Relaxed structures from a DFT study of Al on B's site at the coherent twin boundary on (111) in BP (F-43m); a rotation twin

They can include metastable forms, forms that only their symmetry keeps from distorting, and reference structures, such as a clean host or a free molecule. Many lattices were held, and may come from another functional. Learned potentials proposed many of the starting structures, and made any amorphous part.

A periodic cell with the fault and a point defect at one site (1 Al, 167 B and 168 P atoms), relaxed in r2SCAN:
336
Lattice="9.6139 -5.5506 0 0 11.1011 0 0 0 36.678" pbc="T T T"
P 7.99 -2.762 1.888
P 3.209 -0.002 1.924
P 6.408 0.004 1.925
P 9.612 -0.002 1.925
P 1.602 2.781 1.924
P 4.829 2.788 1.888
P 8.015 2.775 1.925
P 3.207 5.549 1.925
P 9.609 5.549 1.924
P 6.41 5.554 1.925
P 1.602 8.301 1.888
P 4.804 8.326 1.925
B 9.578 -3.679 2.531
B 3.241 1.872 2.531
B 1.603 10.135 2.531
B 6.404 -3.697 2.58
B 4.809 -0.925 2.583
B 8.007 -0.921 2.58
B 6.414 1.854 2.58
B 1.603 4.628 2.583
B 4.812 4.629 2.58
B 8.01 4.625 2.583
B 0 7.396 2.58
B 3.205 7.396 2.58
P 9.417 -3.585 4.467
P 4.808 -0.924 4.549
P 3.404 1.966 4.467
P 1.603 4.627 4.549
P 8.012 4.626 4.549
P 1.603 9.948 4.467
P 7.99 -0.896 4.553
P 9.601 1.818 4.553
P 6.446 1.856 4.553
P 4.83 4.655 4.553
P 3.219 7.368 4.553
P 6.374 7.407 4.553
B 6.406 -1.847 5.209
B 9.58 -1.798 5.208
Al 1.603 0.926 5.199
B 4.869 0.931 5.208
B 8.013 0.926 5.207
B 9.588 3.646 5.208
B 6.415 3.704 5.209
B 3.24 3.753 5.208
B 1.603 6.472 5.209
B 4.808 6.477 5.207
B 7.951 6.481 5.208
B 3.232 9.197 5.208
P 8.01 -4.621 7.18
P 6.407 -1.847 7.176
P 9.61 -1.848 7.18
P 4.811 0.93 7.18
P 8.013 0.926 7.174
P 3.211 3.703 7.18
P 6.414 3.704 7.176
P 1.603 6.473 7.176
P 4.808 6.477 7.174
P 0.003 9.247 7.18
P 3.204 9.247 7.18
P 1.604 0.927 7.402
B 4.807 -2.776 7.835
B 8.009 -2.772 7.837
B 6.412 0.003 7.835
B 4.812 2.779 7.837
B 8.014 2.775 7.835
B -0.001 5.552 7.835
B 3.208 5.552 7.835
B 6.409 5.554 7.835
B 1.604 8.323 7.837
B 3.231 -0.014 7.888
B 1.604 2.806 7.888
B 9.59 5.537 7.888
P 4.81 -2.776 9.824
P 8.014 -2.774 9.826
P 6.414 0.001 9.824
P 4.808 2.776 9.827
P 8.012 2.775 9.824
P 0.001 5.554 9.824
P 3.207 5.554 9.824
P 6.408 5.551 9.824
P 1.604 8.328 9.827
P 3.225 -0.01 9.86
P 1.604 2.799 9.86
P 9.597 5.541 9.86
B 6.411 -1.849 10.484
B 9.609 -1.841 10.497
B 1.604 0.926 10.494
B 4.818 0.928 10.497
B 8.013 0.926 10.484
B 3.212 3.709 10.497
B 6.41 3.701 10.483
B 9.612 3.693 10.497
B 1.604 6.478 10.484
B 4.808 6.477 10.484
B 8.003 6.478 10.497
B 3.21 9.243 10.498
P 6.41 -1.848 12.444
P 1.604 0.926 12.45
P 8.013 0.927 12.445
P 6.411 3.702 12.444
P 1.604 6.476 12.444
P 4.808 6.477 12.445
P 8.008 -4.622 12.451
P 9.611 -1.845 12.451
P 4.814 0.929 12.451
P 3.211 3.705 12.451
P 0.001 9.247 12.451
P 3.207 9.247 12.451
B 6.408 -3.697 13.101
B 1.604 -0.926 13.1
B 4.809 -0.924 13.099
B 8.01 -0.922 13.101
B -0.001 1.853 13.1
B 3.208 1.853 13.1
B 6.413 1.853 13.101
B 1.603 4.627 13.099
B 4.811 4.628 13.101
B 8.012 4.627 13.099
B 0.001 7.399 13.101
B 3.206 7.399 13.101
P 6.408 -3.698 15.06
P 1.603 -0.924 15.06
P 4.808 -0.924 15.059
P 8.01 -0.923 15.06
P 0 1.852 15.059
P 3.206 1.852 15.059
P 6.412 1.853 15.06
P 1.603 4.627 15.059
P 4.81 4.628 15.06
P 8.012 4.627 15.059
P 0.001 7.4 15.06
P 3.205 7.4 15.06
B 4.807 -2.774 15.713
B 8.011 -2.773 15.712
B 0 0.001 15.711
B 3.205 0.001 15.711
B 6.409 0.002 15.713
B 1.603 2.777 15.711
B 4.808 2.777 15.712
B 8.013 2.777 15.713
B 0 5.551 15.713
B 3.206 5.551 15.713
B 6.41 5.553 15.713
B 1.603 8.326 15.712
P 4.807 -2.774 17.672
P 8.011 -2.774 17.672
P 0 0.001 17.671
P 3.205 0.001 17.671
P 6.409 0.001 17.672
P 1.602 2.777 17.671
P 4.807 2.777 17.672
P 8.012 2.777 17.672
P 0 5.551 17.672
P 3.205 5.551 17.672
P 6.41 5.552 17.672
P 1.602 8.327 17.672
B 8.012 -4.624 18.324
B 3.204 -1.849 18.324
B 6.409 -1.849 18.324
B 1.602 0.926 18.323
B 4.807 0.926 18.324
B 8.011 0.926 18.324
B 0 3.701 18.324
B 3.205 3.701 18.324
B 6.409 3.702 18.324
B 1.602 6.477 18.324
B 4.807 6.477 18.324
B 0 9.252 18.324
P 8.011 -4.625 20.284
P 3.204 -1.849 20.284
P 6.409 -1.85 20.284
P 1.602 0.926 20.283
P 4.806 0.926 20.284
P 8.011 0.926 20.284
P 0 3.701 20.284
P 3.204 3.701 20.284
P 6.409 3.701 20.284
P 1.602 6.476 20.284
P 4.807 6.476 20.284
P 0 9.252 20.284
B 6.409 -3.7 20.936
B 1.602 -0.924 20.936
B 4.806 -0.925 20.936
B 8.011 -0.925 20.936
B 0 1.851 20.936
B 3.204 1.851 20.936
B 6.409 1.851 20.936
B 1.602 4.626 20.936
B 4.806 4.626 20.936
B 8.011 4.626 20.936
B -0.001 7.401 20.936
B 3.204 7.401 20.936
P 6.409 -3.701 22.896
P 1.602 -0.925 22.896
P 4.806 -0.925 22.895
P 8.011 -0.925 22.896
P -0.001 1.85 22.896
P 3.204 1.85 22.896
P 6.409 1.85 22.896
P 1.602 4.625 22.895
P 4.806 4.625 22.896
P 8.011 4.625 22.895
P -0.001 7.401 22.896
P 3.204 7.401 22.896
B 4.806 -2.776 23.548
B 8.011 -2.776 23.548
B -0.001 0 23.548
B 3.204 0 23.548
B 6.409 0 23.548
B 1.602 2.775 23.548
B 4.806 2.775 23.548
B 8.011 2.775 23.548
B -0.001 5.55 23.548
B 3.204 5.55 23.548
B 6.408 5.55 23.548
B 1.602 8.326 23.548
P 8.011 -2.776 25.507
P 3.204 -0.001 25.506
P 6.408 -0.001 25.506
P 1.601 2.775 25.506
P 4.806 2.774 25.506
P 8.011 2.774 25.506
P -0.001 5.55 25.506
P 3.204 5.55 25.506
P 6.408 5.55 25.506
P 9.613 5.55 25.506
P 1.601 8.325 25.506
P 4.806 8.325 25.506
B 6.408 -1.851 26.16
B 9.613 -1.851 26.16
B 1.601 0.924 26.159
B 4.806 0.924 26.16
B 8.01 0.924 26.16
B 3.204 3.699 26.16
B 6.408 3.699 26.16
B 9.613 3.699 26.16
B 1.601 6.475 26.16
B 4.806 6.475 26.16
B 8.011 6.475 26.16
B 3.203 9.25 26.16
P 6.408 -1.852 28.143
P 9.613 -1.852 28.143
P 1.601 0.924 28.142
P 4.805 0.924 28.143
P 8.01 0.924 28.143
P 3.203 3.699 28.143
P 6.408 3.699 28.143
P 9.613 3.699 28.143
P 1.601 6.474 28.143
P 4.806 6.474 28.143
P 8.01 6.474 28.143
P 3.203 9.25 28.143
B 8.01 -2.776 28.801
B 3.203 -0.001 28.8
B 6.408 -0.001 28.8
B 9.613 -0.001 28.8
B 1.601 2.774 28.8
B 4.806 2.774 28.801
B 8.011 2.774 28.8
B 3.204 5.549 28.8
B 6.408 5.549 28.8
B 1.601 8.325 28.801
B 4.806 8.324 28.8
B -0.001 11.1 28.8
P 8.01 -2.776 30.759
P -0.001 0 30.757
P 3.202 -0.001 30.757
P 6.408 -0.001 30.757
P 9.612 -0.001 30.757
P 1.601 2.774 30.757
P 4.806 2.774 30.758
P 8.01 2.774 30.757
P 3.203 5.549 30.757
P 6.408 5.55 30.757
P 1.601 8.325 30.758
P 4.805 8.325 30.757
B 9.613 -3.701 31.411
B 4.804 -0.925 31.407
B 8.01 -0.925 31.41
B 3.203 1.849 31.411
B 6.408 1.849 31.41
B 9.613 1.849 31.41
B 1.601 4.623 31.407
B 4.806 4.625 31.41
B 8.012 4.625 31.407
B 3.204 7.4 31.41
B 6.408 7.4 31.41
B 1.601 10.176 31.41
P 9.613 -3.701 33.371
P 1.601 -0.925 33.371
P 4.803 -0.924 33.365
P 8.009 -0.925 33.37
P 3.203 1.85 33.371
P 6.409 1.85 33.37
P 1.601 4.622 33.365
P 4.807 4.625 33.37
P 8.013 4.626 33.365
P -0.001 7.399 33.37
P 3.203 7.399 33.37
P 6.407 7.401 33.37
B 3.204 -1.851 34.022
B 9.613 -1.85 34.022
B 6.403 -1.847 34.017
B 1.601 0.925 34.026
B 4.806 0.925 34.022
B 8.011 0.925 34.024
B 3.204 3.7 34.022
B 6.414 3.703 34.017
B 9.613 3.7 34.022
B 1.602 6.469 34.017
B 4.806 6.475 34.024
B 8.01 6.475 34.022
P 8.009 -4.623 35.982
P 6.4 -1.845 35.974
P 9.61 -1.85 35.982
P 1.602 0.925 35.989
P 4.808 0.927 35.982
P 8.011 0.925 35.986
P 3.207 3.701 35.982
P 6.418 3.706 35.974
P 1.602 6.465 35.974
P 4.806 6.476 35.986
P 0 9.248 35.982
P 3.203 9.248 35.982
B 4.804 -2.774 36.639
B 7.996 -2.766 36.618
B 3.206 -0.001 36.639
B 6.407 0.002 36.639
B 1.602 2.777 36.639
B 4.822 2.784 36.617
B 8.014 2.776 36.639
B -0.001 5.549 36.639
B 3.205 5.549 36.639
B 9.612 5.55 36.639
B 6.41 5.552 36.639
B 1.602 8.308 36.617

A periodic cell with the fault and a point defect at one site (1 Al, 167 B and 168 P atoms), relaxed in r2SCAN:
336
Lattice="9.6139 -5.5506 0 0 11.1011 0 0 0 36.678" pbc="T T T"
P 4.806 -2.774 1.927
P 8.011 -2.775 1.927
P -0.001 0.001 1.929
P 3.204 0.001 1.929
P 6.409 0.001 1.929
P 1.602 2.776 1.929
P 4.806 2.776 1.929
P 8.01 2.776 1.927
P 0 5.551 1.927
P 3.204 5.551 1.929
P 6.408 5.551 1.927
P 1.602 8.327 1.927
B 6.409 -3.7 2.576
B 1.602 -0.924 2.581
B 4.806 -0.924 2.581
B 8.012 -0.925 2.58
B 0 1.851 2.581
B 3.204 1.851 2.582
B 6.409 1.851 2.581
B 1.602 4.626 2.581
B 4.806 4.626 2.581
B 8.011 4.626 2.58
B 0 7.402 2.576
B 3.204 7.402 2.58
P 6.409 -3.7 4.533
P 1.602 -0.925 4.542
P 4.807 -0.925 4.542
P 8.012 -0.925 4.539
P -0.001 1.85 4.542
P 3.204 1.851 4.543
P 6.409 1.85 4.542
P 1.602 4.626 4.542
P 4.807 4.626 4.542
P 8.01 4.625 4.54
P -0.001 7.401 4.533
P 3.204 7.402 4.54
B 8.008 -4.624 5.189
B 6.41 -1.853 5.189
B 3.204 -1.85 5.195
B 1.602 0.925 5.196
B 4.807 0.925 5.196
B 8.014 0.926 5.189
B 0 3.701 5.194
B 3.204 3.701 5.196
B 6.409 3.701 5.195
B 9.613 3.698 5.189
B 1.6 6.478 5.189
B 4.809 6.478 5.189
P 6.413 -1.855 7.147
P 8.018 0.924 7.147
P 9.611 3.695 7.146
P 1.6 6.481 7.146
P 4.809 6.481 7.146
P 8.005 6.475 7.146
P 3.205 -1.85 7.155
P 1.599 0.923 7.155
P 4.81 0.923 7.156
P 0 3.7 7.154
P 3.204 3.704 7.155
P 6.409 3.7 7.155
B 4.809 -2.773 7.809
B 8.013 -2.779 7.809
B 3.205 -0.002 7.81
B 6.424 -0.008 7.79
B 1.601 2.776 7.81
B 4.809 2.776 7.81
B 8.011 2.772 7.809
B 9.6 5.542 7.79
B 0.004 5.551 7.809
B 3.205 5.567 7.79
B 6.406 5.551 7.809
B 1.601 8.328 7.809
P 4.811 -2.773 9.797
P 8.013 -2.78 9.796
P 3.205 -0.006 9.797
P 6.432 -0.013 9.762
P 1.598 2.777 9.797
P 4.812 2.777 9.797
P 8.012 2.771 9.796
P 9.593 5.538 9.762
P 0.005 5.552 9.796
P 3.205 5.575 9.762
P 6.406 5.552 9.796
P 1.6 8.328 9.796
B 1.568 0.904 10.411
B 4.843 0.904 10.411
B 3.205 3.74 10.411
B 6.415 -1.854 10.458
B 9.612 -1.85 10.459
B 8.018 0.922 10.458
B 6.412 3.701 10.459
B 9.61 3.696 10.458
B 1.602 6.481 10.458
B 4.808 6.481 10.458
B 8.007 6.472 10.458
B 3.205 9.248 10.459
P 1.408 0.811 12.344
P 5.003 0.811 12.344
P 3.206 3.925 12.344
P 6.433 -1.879 12.427
P 8.048 0.919 12.427
P 0 3.7 12.422
P 6.412 3.7 12.422
P 9.593 3.671 12.427
P 1.59 6.508 12.427
P 4.821 6.508 12.427
P 7.977 6.469 12.427
P 3.206 9.249 12.422
B 6.41 -3.701 13.082
B 9.553 -3.706 13.081
B 4.842 -0.977 13.081
B 8.017 -0.929 13.083
Al 3.206 1.849 13.089
B 6.471 1.845 13.081
B 8.008 4.622 13.083
B 1.577 4.679 13.081
B 4.835 4.679 13.081
B 0.001 7.4 13.082
B 3.206 7.405 13.083
B 1.569 10.124 13.081
P 3.206 7.403 15.05
P 6.41 -3.702 15.051
P 9.61 -3.705 15.054
P 4.814 -0.929 15.054
P 8.016 -0.928 15.05
P 6.415 1.846 15.054
P 1.604 4.63 15.054
P 4.808 4.63 15.054
P 8.01 4.623 15.05
P 0.001 7.4 15.051
P 1.599 10.172 15.054
P 3.206 1.849 15.298
B 4.809 -2.777 15.71
B 8.012 -2.777 15.71
B 6.415 -0.004 15.709
B 8.013 2.774 15.71
B 9.611 5.547 15.709
B 0.001 5.55 15.71
B 3.206 5.553 15.709
B 6.411 5.55 15.71
B 1.603 8.324 15.71
B 3.206 -0.038 15.764
B 1.572 2.792 15.764
B 4.839 2.792 15.764
P 8.011 -2.775 17.677
P 3.206 -0.029 17.709
P 6.412 -0.002 17.674
P 1.58 2.788 17.709
P 4.833 2.788 17.709
P 8.015 2.776 17.677
P 0 5.55 17.677
P 3.206 5.551 17.674
P 6.413 5.551 17.677
P 1.604 8.322 17.677
P 4.808 8.322 17.677
P 0 11.099 17.674
B 8.014 -4.625 18.33
B 6.409 -1.852 18.329
B 1.6 0.922 18.335
B 4.812 0.922 18.335
B 8.013 0.925 18.329
B 3.206 3.703 18.335
B 1.603 6.473 18.33
B 4.81 6.473 18.329
B 0.003 9.249 18.329
B 9.601 -1.843 18.352
B 6.425 3.707 18.352
B 3.206 9.233 18.352
P 8.014 -4.626 20.293
P 6.41 -1.851 20.293
P 9.607 -1.846 20.305
P 1.602 0.923 20.296
P 4.81 0.923 20.296
P 8.013 0.925 20.293
P 3.207 3.702 20.296
P 6.419 3.704 20.305
P 1.604 6.474 20.293
P 4.809 6.474 20.293
P 3.206 9.241 20.305
P 0.002 9.25 20.293
B 6.411 -3.701 20.945
B 4.808 -0.928 20.949
B 3.206 1.849 20.945
B 0 1.85 20.949
B 6.412 1.85 20.949
B 1.602 4.625 20.949
B 4.81 4.626 20.949
B 0.001 7.4 20.945
B 1.604 10.173 20.949
B 8.008 -0.923 20.953
B 8.018 4.627 20.953
B 3.206 7.394 20.953
P 6.411 -3.701 22.907
P 1.603 -0.926 22.909
P 4.809 -0.926 22.909
P 8.01 -0.924 22.911
P 0.001 1.849 22.909
P 3.206 1.85 22.906
P 6.411 1.85 22.909
P 1.604 4.625 22.909
P 4.809 4.625 22.909
P 8.016 4.626 22.911
P 0.001 7.4 22.907
P 3.206 7.397 22.911
B 4.808 -2.777 23.56
B 8.012 -2.776 23.56
B 0.002 0 23.563
B 3.206 -0.001 23.559
B 6.409 0 23.563
B 1.603 2.775 23.559
B 4.808 2.775 23.559
B 8.013 2.775 23.56
B 3.206 5.549 23.563
B 0.001 5.55 23.56
B 6.411 5.55 23.56
B 1.604 8.324 23.56
P 4.808 -2.776 25.519
P 8.012 -2.776 25.519
P 0.002 0 25.52
P 3.205 0 25.519
P 6.409 0 25.52
P 1.603 2.775 25.519
P 4.807 2.775 25.519
P 8.013 2.775 25.519
P 3.206 5.55 25.52
P 0.001 5.551 25.519
P 6.41 5.55 25.519
P 1.603 8.325 25.519
B 8.012 -4.626 26.173
B 3.205 -1.85 26.172
B 6.41 -1.85 26.173
B 1.603 0.925 26.173
B 4.807 0.925 26.173
B 8.012 0.925 26.173
B 0 3.7 26.172
B 3.205 3.7 26.173
B 6.41 3.7 26.172
B 1.603 6.475 26.173
B 4.808 6.475 26.173
B 0.001 9.251 26.173
P 8.012 -4.626 28.156
P 3.205 -1.85 28.156
P 6.41 -1.85 28.156
P 1.603 0.925 28.156
P 4.807 0.925 28.156
P 8.012 0.925 28.156
P 0.001 3.7 28.156
P 3.205 3.7 28.156
P 6.41 3.7 28.156
P 1.603 6.476 28.156
P 4.808 6.476 28.156
P 0.001 9.251 28.156
B 4.808 -2.775 28.813
B 8.012 -2.775 28.813
B 0.001 0 28.813
B 3.205 0 28.813
B 6.41 0 28.813
B 1.603 2.775 28.814
B 4.807 2.775 28.813
B 8.012 2.775 28.814
B 0.001 5.551 28.813
B 3.205 5.551 28.813
B 6.41 5.551 28.813
B 1.603 8.326 28.814
P 4.807 -2.775 30.77
P 8.012 -2.775 30.77
P 0 0 30.77
P 3.205 0 30.77
P 6.41 0 30.77
P 1.603 2.775 30.77
P 4.807 2.775 30.77
P 8.012 2.776 30.77
P 0 5.551 30.77
P 3.205 5.551 30.77
P 6.409 5.551 30.77
P 1.602 8.326 30.77
B 6.41 -3.7 31.422
B 1.602 -0.925 31.422
B 4.807 -0.925 31.422
B 8.012 -0.925 31.422
B 0 1.85 31.422
B 3.205 1.85 31.422
B 6.409 1.85 31.422
B 1.603 4.626 31.422
B 4.807 4.626 31.422
B 8.012 4.626 31.422
B 0 7.401 31.422
B 3.205 7.401 31.422
P 6.409 -3.7 33.382
P 1.602 -0.925 33.382
P 4.807 -0.925 33.382
P 8.011 -0.925 33.382
P 0 1.85 33.382
P 3.204 1.851 33.382
P 6.409 1.85 33.382
P 1.602 4.626 33.382
P 4.806 4.626 33.382
P 8.011 4.626 33.382
P -0.001 7.401 33.382
P 3.204 7.401 33.382
B 8.011 -4.625 34.034
B 3.204 -1.849 34.033
B 6.409 -1.85 34.034
B 1.602 0.926 34.034
B 4.807 0.925 34.034
B 8.011 0.925 34.034
B 0 3.701 34.033
B 3.204 3.701 34.034
B 6.409 3.701 34.033
B 1.602 6.476 34.034
B 4.807 6.476 34.034
B 0 9.252 34.034
P 8.011 -4.625 35.994
P 3.204 -1.849 35.993
P 6.409 -1.849 35.994
P 1.602 0.926 35.994
P 4.806 0.926 35.994
P 8.011 0.926 35.994
P 0 3.701 35.993
P 3.204 3.701 35.994
P 6.408 3.701 35.993
P 1.602 6.476 35.994
P 4.806 6.476 35.994
P -0.001 9.252 35.994
B 4.806 -2.774 36.645
B 8.012 -2.774 36.645
B 0 0.001 36.647
B 3.204 0.001 36.647
B 6.409 0.001 36.647
B 1.602 2.776 36.647
B 4.806 2.776 36.647
B 8.01 2.776 36.645
B 0 5.551 36.645
B 3.204 5.551 36.646
B 6.408 5.551 36.645
B 1.602 8.327 36.645

A periodic cell with the fault and a point defect at one site (1 Al, 167 B and 168 P atoms), relaxed in r2SCAN:
336
Lattice="9.6139 -5.5506 0 0 11.1011 0 0 0 36.678" pbc="T T T"
P 4.809 -2.777 1.932
P 8.014 -2.777 1.933
P 0.002 -0.001 1.933
P 3.207 -0.002 1.932
P 6.411 -0.001 1.932
P 1.604 2.774 1.932
P 4.809 2.774 1.932
P 8.014 2.774 1.932
P 0.002 5.55 1.932
P 3.207 5.549 1.932
P 6.411 5.549 1.933
P 1.604 8.325 1.932
B 6.411 -3.702 2.585
B 1.604 -0.926 2.585
B 4.809 -0.927 2.584
B 8.014 -0.926 2.584
B 0.002 1.849 2.585
B 3.206 1.849 2.585
B 6.411 1.849 2.584
B 1.604 4.624 2.584
B 4.809 4.624 2.584
B 8.013 4.624 2.585
B 0.002 7.4 2.585
B 3.207 7.4 2.584
P 6.411 -3.702 4.545
P 1.604 -0.926 4.545
P 4.809 -0.927 4.544
P 8.014 -0.926 4.544
P 0.002 1.849 4.545
P 3.206 1.849 4.545
P 6.411 1.849 4.544
P 1.604 4.624 4.544
P 4.809 4.624 4.544
P 8.013 4.624 4.545
P 0.002 7.4 4.545
P 3.207 7.4 4.544
B 8.014 -4.627 5.198
B 3.207 -1.851 5.197
B 6.412 -1.851 5.196
B 1.604 0.924 5.198
B 4.809 0.923 5.196
B 8.012 0.924 5.196
B 0.002 3.7 5.197
B 3.206 3.7 5.196
B 6.411 3.699 5.197
B 1.605 6.475 5.196
B 4.809 6.474 5.196
B 0.002 9.25 5.198
P 8.014 -4.627 7.157
P 3.208 -1.852 7.156
P 6.412 -1.851 7.154
P 1.604 0.924 7.157
P 4.808 0.923 7.154
P 8.012 0.925 7.154
P 0.001 3.701 7.156
P 3.204 3.7 7.154
P 6.409 3.699 7.156
P 1.605 6.476 7.154
P 4.809 6.473 7.154
P 0.002 9.25 7.157
B 4.813 -2.779 7.805
B 8.013 -2.776 7.81
B 0.002 -0.001 7.814
B 3.207 -0.001 7.809
B 6.411 -0.001 7.811
B 1.604 2.775 7.809
B 4.804 2.772 7.805
B 8.013 2.774 7.809
B 3.206 5.55 7.811
B 6.41 5.55 7.809
B 0.001 5.555 7.805
B 1.604 8.325 7.809
P 4.817 -2.781 9.785
P 8.014 -2.773 9.793
P 0.001 -0.001 9.799
P 3.208 -0.003 9.793
P 6.41 0 9.796
P 1.602 2.778 9.793
P 4.799 2.77 9.785
P 8.009 2.774 9.793
P 6.408 5.548 9.793
P 0.001 5.56 9.785
P 3.206 5.55 9.796
P 1.607 8.325 9.793
B 3.221 -1.859 10.435
B 0.001 3.718 10.435
B 6.395 3.691 10.435
B 8.011 -4.625 10.455
B 6.412 -1.851 10.454
B 1.605 0.926 10.455
B 4.806 0.923 10.454
B 8.011 0.927 10.454
B 3.203 3.7 10.454
B 1.604 6.477 10.454
B 4.809 6.474 10.454
B 0.001 9.249 10.455
P 8.007 -4.623 12.415
P 3.226 -1.862 12.381
P 6.413 -1.849 12.415
P 1.607 0.928 12.415
P 4.806 0.922 12.415
P 8.01 0.928 12.415
P 0 3.725 12.381
P 3.202 3.701 12.415
P 6.389 3.689 12.381
P 1.605 6.478 12.415
P 4.808 6.473 12.416
P 0 9.246 12.415
B 1.637 -0.945 13.023
B 0 1.89 13.023
B 7.977 4.606 13.023
B 6.407 -3.699 13.073
B 4.812 -0.927 13.071
B 8.011 -0.919 13.071
B 6.405 1.847 13.071
B 3.207 1.851 13.073
B 1.603 4.631 13.071
B 4.802 4.623 13.071
B 0 7.399 13.073
B 3.209 7.397 13.071
P 6.408 -3.7 15.038
P 1.797 -1.037 14.959
P 4.842 -0.93 15.043
P 7.998 -0.891 15.043
P 6.387 1.822 15.043
P 3.205 1.851 15.038
P 0 2.076 14.959
P 7.816 4.513 14.959
P 4.771 4.621 15.043
P 1.615 4.659 15.043
P 0 7.401 15.038
P 3.226 7.373 15.043
B 4.811 -2.777 15.699
B 7.984 -2.72 15.697
Al 0 0 15.706
B 3.265 -0.004 15.697
B 6.409 0 15.698
B 7.977 2.725 15.697
B 1.629 2.831 15.697
B 4.802 2.773 15.699
B 6.347 5.547 15.697
B -0.001 5.556 15.699
B 3.204 5.551 15.699
B 1.636 8.276 15.697
P 4.809 -2.776 17.666
P 8.011 -2.769 17.67
P 3.208 -0.002 17.67
P 6.408 0.001 17.667
P 9.613 0.004 17.666
P 1.601 2.782 17.67
P 4.803 2.774 17.666
P 8.005 2.774 17.67
P 6.403 5.548 17.67
P 3.203 5.551 17.668
P 1.606 8.324 17.67
P 9.613 -5.55 17.915
B 3.207 -1.851 18.325
B 6.408 -1.849 18.326
B 9.613 -1.845 18.325
B 4.807 0.926 18.326
B 8.01 0.925 18.326
B 3.204 3.702 18.326
B 6.404 3.699 18.325
B 1.602 6.476 18.326
B 4.804 6.476 18.326
B 7.979 -4.607 18.38
B 1.632 0.944 18.38
B 9.613 3.665 18.38
P 7.986 -4.611 20.325
P 3.205 -1.85 20.29
P 6.406 -1.848 20.293
P 9.612 -1.848 20.29
P 1.625 0.94 20.325
P 4.808 0.927 20.293
P 8.01 0.923 20.293
P 3.206 3.702 20.293
P 6.407 3.701 20.29
P 9.613 3.673 20.325
P 1.601 6.474 20.293
P 4.803 6.478 20.293
B 4.805 -0.923 20.945
B 8.009 -0.925 20.945
B 6.409 1.851 20.945
B 1.602 4.625 20.945
B 4.806 4.628 20.945
B 3.202 7.401 20.945
B 6.393 -3.691 20.968
B 9.613 -3.696 20.951
B 1.604 -0.926 20.951
B 9.612 1.834 20.968
B 3.218 1.86 20.968
B 8.007 4.624 20.951
P 6.4 -3.695 22.921
P 9.613 -3.697 22.911
P 1.603 -0.925 22.911
P 4.805 -0.924 22.908
P 8.01 -0.925 22.908
P 9.613 1.842 22.921
P 3.212 1.856 22.921
P 6.409 1.851 22.908
P 1.601 4.626 22.908
P 4.806 4.627 22.908
P 8.008 4.625 22.911
P 3.203 7.402 22.908
B 9.613 -5.55 23.561
B 4.801 -2.772 23.569
B 8.009 -2.774 23.564
B 3.205 0.002 23.564
B 6.408 0.001 23.561
B 9.613 -0.005 23.568
B 1.603 2.777 23.564
B 4.811 2.779 23.569
B 8.01 2.774 23.564
B 3.204 5.551 23.561
B 6.407 5.552 23.564
B 1.601 8.325 23.564
P 4.803 -2.773 25.525
P 8.011 -2.774 25.523
P -0.001 0.001 25.521
P 3.205 0.001 25.523
P 6.409 0.001 25.521
P 1.602 2.777 25.523
P 4.809 2.778 25.525
P 8.011 2.775 25.523
P -0.001 5.548 25.525
P 3.204 5.551 25.521
P 6.408 5.551 25.523
P 1.602 8.326 25.523
B 8.011 -4.625 26.175
B 3.203 -1.849 26.179
B 6.408 -1.849 26.176
B 1.602 0.926 26.175
B 4.807 0.926 26.176
B 8.011 0.925 26.176
B 0 3.699 26.179
B 3.205 3.701 26.176
B 6.41 3.702 26.179
B 1.602 6.475 26.176
B 4.806 6.477 26.176
B 0 9.251 26.175
P 8.012 -4.625 28.159
P 3.204 -1.85 28.161
P 6.409 -1.85 28.16
P 1.603 0.925 28.159
P 4.808 0.925 28.16
P 8.012 0.925 28.16
P 0 3.7 28.161
P 3.205 3.701 28.16
P 6.41 3.701 28.161
P 1.603 6.475 28.16
P 4.807 6.476 28.16
P 0 9.251 28.159
B 4.807 -2.775 28.817
B 8.012 -2.776 28.817
B 0.001 0 28.816
B 3.205 0 28.817
B 6.41 0 28.817
B 1.603 2.775 28.817
B 4.808 2.775 28.817
B 8.013 2.775 28.817
B 0.001 5.55 28.817
B 3.205 5.55 28.817
B 6.41 5.551 28.817
B 1.603 8.326 28.817
P 4.808 -2.776 30.774
P 8.012 -2.776 30.774
P 0.001 0 30.774
P 3.206 0 30.774
P 6.411 -0.001 30.774
P 1.604 2.775 30.774
P 4.808 2.775 30.774
P 8.013 2.775 30.774
P 0.001 5.55 30.774
P 3.206 5.55 30.774
P 6.41 5.55 30.774
P 1.603 8.325 30.774
B 6.41 -3.701 31.427
B 1.604 -0.926 31.426
B 4.808 -0.926 31.426
B 8.013 -0.926 31.426
B 0.001 1.85 31.426
B 3.206 1.85 31.427
B 6.411 1.85 31.426
B 1.604 4.625 31.426
B 4.808 4.625 31.426
B 8.013 4.625 31.426
B 0.001 7.4 31.427
B 3.206 7.4 31.426
P 6.411 -3.701 33.387
P 1.604 -0.926 33.386
P 4.809 -0.926 33.386
P 8.014 -0.926 33.386
P 0.002 1.849 33.386
P 3.207 1.849 33.386
P 6.411 1.849 33.386
P 1.604 4.624 33.386
P 4.809 4.624 33.386
P 8.013 4.625 33.386
P 0.002 7.4 33.386
P 3.206 7.4 33.386
B 8.014 -4.626 34.038
B 3.206 -1.851 34.038
B 6.411 -1.851 34.038
B 1.604 0.924 34.038
B 4.809 0.924 34.038
B 8.014 0.924 34.038
B 0.002 3.699 34.038
B 3.207 3.699 34.038
B 6.411 3.699 34.038
B 1.604 6.475 34.038
B 4.809 6.474 34.038
B 0.002 9.25 34.038
P 8.014 -4.627 35.998
P 3.207 -1.852 35.998
P 6.411 -1.852 35.998
P 1.604 0.924 35.998
P 4.809 0.923 35.998
P 8.014 0.924 35.998
P 0.002 3.699 35.998
P 3.207 3.699 35.998
P 6.411 3.699 35.998
P 1.605 6.475 35.998
P 4.809 6.474 35.998
P 0.002 9.25 35.998
B 4.809 -2.777 36.65
B 8.014 -2.777 36.651
B 0.002 -0.001 36.651
B 3.207 -0.001 36.65
B 6.412 -0.001 36.65
B 1.604 2.774 36.651
B 4.809 2.774 36.65
B 8.014 2.774 36.651
B 0.002 5.55 36.65
B 3.207 5.549 36.65
B 6.411 5.549 36.651
B 1.604 8.325 36.651
